Relaxed surfaces of Zr2InC (P63/mmc)

Miller indices refer to the conventional cell with roughly a = 3.4 Å, c = 15.0 Å. A slab's termination, or an adsorbate's site, needn't be the most stable one. Unless it was free, the lattice is the bulk crystal's, which may come from another functional.

A (10-10) slab (6 C, 6 In and 12 Zr atoms), relaxed in r2SCAN:
24
Lattice="3.3634 0 0 0 15.0295 0 0 0 24.7093" pbc="T T F"
In 1.682 3.757 7.678
Zr 0 1.288 8.616
Zr 0 6.227 8.616
C 1.682 0.064 9.429
C 1.682 7.451 9.429
Zr 0 8.696 10.437
Zr 0 13.848 10.437
In 0 3.757 10.511
In 1.682 11.272 11.267
Zr 1.682 1.274 11.441
Zr 1.682 6.24 11.441
C 0 0 12.355
C 0 7.515 12.355
Zr 1.682 8.789 13.268
Zr 1.682 13.755 13.268
In 1.682 3.757 13.442
In 0 11.272 14.199
Zr 0 1.181 14.273
Zr 0 6.333 14.273
C 1.682 7.579 15.28
C 1.682 14.966 15.28
Zr 0 8.803 16.093
Zr 0 13.741 16.093
In 1.682 11.272 17.031

A (10-10) slab with F added as an adsorbate (12 C, 1 F, 12 In and 24 Zr atoms), relaxed in r2SCAN with the first 26 atoms held:
49
Lattice="6.7268 0 0 0 15.0295 0 0 0 24.7093" pbc="T T F"
In 1.682 3.757 6.428
In 5.045 3.757 6.428
Zr 0 1.288 7.366
Zr 3.363 1.288 7.366
Zr 0 6.227 7.366
Zr 3.363 6.227 7.366
C 1.682 0.064 8.179
C 5.045 0.064 8.179
C 1.682 7.451 8.179
C 5.045 7.451 8.179
Zr 0 8.696 9.187
Zr 3.363 8.696 9.187
Zr 0 13.848 9.187
Zr 3.363 13.848 9.187
In 0 3.757 9.261
In 3.363 3.757 9.261
In 1.682 11.272 10.017
In 5.045 11.272 10.017
Zr 1.682 1.274 10.191
Zr 5.045 1.274 10.191
Zr 1.682 6.24 10.191
Zr 5.045 6.24 10.191
C 0 0 11.105
C 3.363 0 11.105
C 0 7.515 11.105
C 3.363 7.515 11.105
Zr 1.682 8.79 12
Zr 1.682 13.751 12.042
Zr 5.045 13.764 12.031
Zr 5.045 8.763 12.068
In 5.045 3.748 12.158
In 1.682 3.762 12.182
In 3.388 11.236 12.907
In 6.702 11.236 12.907
Zr 0.003 1.196 13.015
Zr 3.36 1.196 13.015
Zr 3.379 6.319 13.01
Zr 6.711 6.319 13.01
C 1.682 7.544 13.886
C 1.682 15.015 14.046
C 5.045 15.018 14.038
C 5.045 7.546 14.078
Zr 3.374 13.782 14.826
Zr 6.716 13.782 14.826
Zr 0.11 8.664 14.999
Zr 3.254 8.664 14.999
In 1.682 11.36 15.518
In 5.045 11.249 15.733
F 1.682 8.294 16.498

A (10-10) slab with F added as an adsorbate (12 C, 1 F, 12 In and 24 Zr atoms), relaxed in r2SCAN with the first 26 atoms held:
49
Lattice="6.7268 0 0 0 15.0295 0 0 0 24.7093" pbc="T T F"
In 1.682 3.757 6.428
In 5.045 3.757 6.428
Zr 0 1.288 7.366
Zr 3.363 1.288 7.366
Zr 0 6.227 7.366
Zr 3.363 6.227 7.366
C 1.682 0.064 8.179
C 5.045 0.064 8.179
C 1.682 7.451 8.179
C 5.045 7.451 8.179
Zr 0 8.696 9.187
Zr 3.363 8.696 9.187
Zr 0 13.848 9.187
Zr 3.363 13.848 9.187
In 0 3.757 9.261
In 3.363 3.757 9.261
In 1.682 11.272 10.017
In 5.045 11.272 10.017
Zr 1.682 1.274 10.191
Zr 5.045 1.274 10.191
Zr 1.682 6.24 10.191
Zr 5.045 6.24 10.191
C 0 0 11.105
C 3.363 0 11.105
C 0 7.515 11.105
C 3.363 7.515 11.105
Zr 1.681 8.779 12.027
Zr 5.046 8.779 12.027
Zr 1.681 13.757 12.028
Zr 5.046 13.757 12.028
In 1.68 3.749 12.172
In 5.047 3.749 12.172
In 0 11.246 12.892
In 3.363 11.259 12.907
Zr 0 1.187 13.023
Zr 3.363 1.184 13.022
Zr 0 6.319 13.006
Zr 3.363 6.314 13.005
C 1.695 7.561 13.999
C 5.031 7.561 13.999
C 1.684 14.991 14.039
C 5.043 14.991 14.039
Zr 0 13.768 14.832
Zr 3.363 13.753 14.823
Zr 3.363 8.72 14.869
Zr 0 8.591 15.114
In 1.669 11.262 15.646
In 5.058 11.262 15.646
F 0 7.801 16.878
